Relaxed crystal structures

Li2AlCrO4 (P2/m), relaxed in r2SCAN+U:
{"group": "P2/m", "cell": {"a": 4.971, "b": 2.838, "c": 5.034, "beta": 109.23}, "sites": [["Cr", "1a", 0, 0, 0], ["Al", "1e", 0.5, 0.5, 0], ["Li", "1f", 0, 0.5, 0.5], ["Li", "1g", 0.5, 0, 0.5], ["O", "2m", 0.7311, 0, 0.218], ["O", "2n", 0.2538, 0.5, 0.223]]}

Na2AlCrO4 (P2/m), relaxed in r2SCAN+U:
{"group": "P2/m", "cell": {"a": 5.085, "b": 2.914, "c": 5.545, "beta": 107.57}, "sites": [["Cr", "1a", 0, 0, 0], ["Al", "1e", 0.5, 0.5, 0], ["Na", "1f", 0, 0.5, 0.5], ["Na", "1g", 0.5, 0, 0.5], ["O", "2m", 0.7219, 0, 0.1923], ["O", "2n", 0.2431, 0.5, 0.1953]]}
